Relaxed structures: β-Al0.25Ga1.75O3/β-Al1.25In0.25Ga0.5O3 on β-Al0.5Ga1.5O3(001)

Each layer is strained to the substrate's lattice, and an alloy is one ordered cell. In a superlattice, the layers' middles were held while the interfaces relaxed.

A superlattice of the two layers (Al16Ga22In2O60), relaxed in r2SCAN:
100
Lattice="12.142 0 0 0 3.007 0 5.3257 0 28.0836" pbc="T T T"
O 1.833 0 0.562
O 7.849 1.504 0.668
Ga 4.7 1.504 1.118
Ga 10.753 0 1.165
O 5.713 0 1.423
O 11.738 1.504 1.501
Ga 1.507 1.504 1.749
Al 7.537 0 1.789
O 9.366 0 2.415
O 3.381 1.504 2.439
O 7.367 1.504 3.124
O 1.333 0 3.172
Ga 9.238 1.504 3.832
Ga 3.209 0 3.865
O 5.108 0 4.199
O 11.126 1.504 4.193
Ga 12.14 0 4.475
Ga 6.112 1.504 4.513
O 8.855 0 4.999
O 2.842 1.504 5.035
O 12.603 0 6.243
O 6.503 1.504 6.306
Ga 9.332 0 6.769
Ga 3.336 1.504 6.802
O 4.345 0 7.09
O 10.336 1.504 7.065
Al 6.17 0 7.415
Ga 12.247 1.504 7.405
O 7.988 0 8.06
O 1.994 1.504 8.098
O 12.077 0 8.803
O 5.985 1.504 8.761
Ga 1.825 0 9.504
Ga 7.849 1.504 9.467
O 3.719 0 9.841
O 9.744 1.504 9.81
Ga 10.748 0 10.118
Ga 4.731 1.504 10.164
O 7.462 0 10.641
O 13.611 1.504 10.684
O 11.195 0 11.892
O 5.164 1.504 11.962
Ga 7.926 0 12.422
Ga 14.105 1.504 12.451
O 8.935 1.504 12.689
O 2.997 0 12.757
Al 4.853 0 13.095
Ga 10.827 1.504 13.055
O 12.731 1.504 13.733
O 6.653 0 13.797
O 4.699 1.504 14.447
O 10.67 0 14.487
Al 12.518 0 15.065
Al 6.554 1.504 15.192
O 14.362 0 15.393
O 8.446 1.504 15.446
Ga 3.255 1.504 15.628
Al 9.353 0 15.752
O 12.174 1.504 16.155
O 6.335 0 16.332
O 3.911 1.504 17.317
O 9.75 0 17.494
Ga 12.524 1.504 17.937
Al 6.723 0 18.08
O 13.519 0 18.233
O 7.632 1.504 18.355
In 15.604 0 18.676
Al 9.448 1.504 18.656
O 11.249 1.504 19.3
O 5.521 0 19.438
O 9.295 0 20.045
O 15.539 1.504 20.218
Al 11.118 0 20.633
Al 5.307 1.504 20.84
O 12.984 0 20.938
O 7.162 1.504 21.118
Ga 13.996 1.504 21.261
Al 8.055 0 21.376
O 10.814 1.504 21.745
O 5.042 0 21.958
O 14.679 1.504 22.926
O 8.443 0 23.116
Ga 11.179 1.504 23.533
Al 5.397 0 23.696
O 12.173 0 23.821
O 6.303 1.504 23.972
In 14.229 0 24.281
Al 8.134 1.504 24.27
O 9.933 1.504 24.926
O 16.308 0 25.006
O 7.989 0 25.669
O 14.183 1.504 25.834
Al 9.837 0 26.286
Al 16.09 1.504 26.371
O 11.716 0 26.576
O 5.795 1.504 26.703
Al 6.704 0 26.938
Ga 12.705 1.504 26.99
O 9.585 1.504 27.413
O 15.768 0 27.454
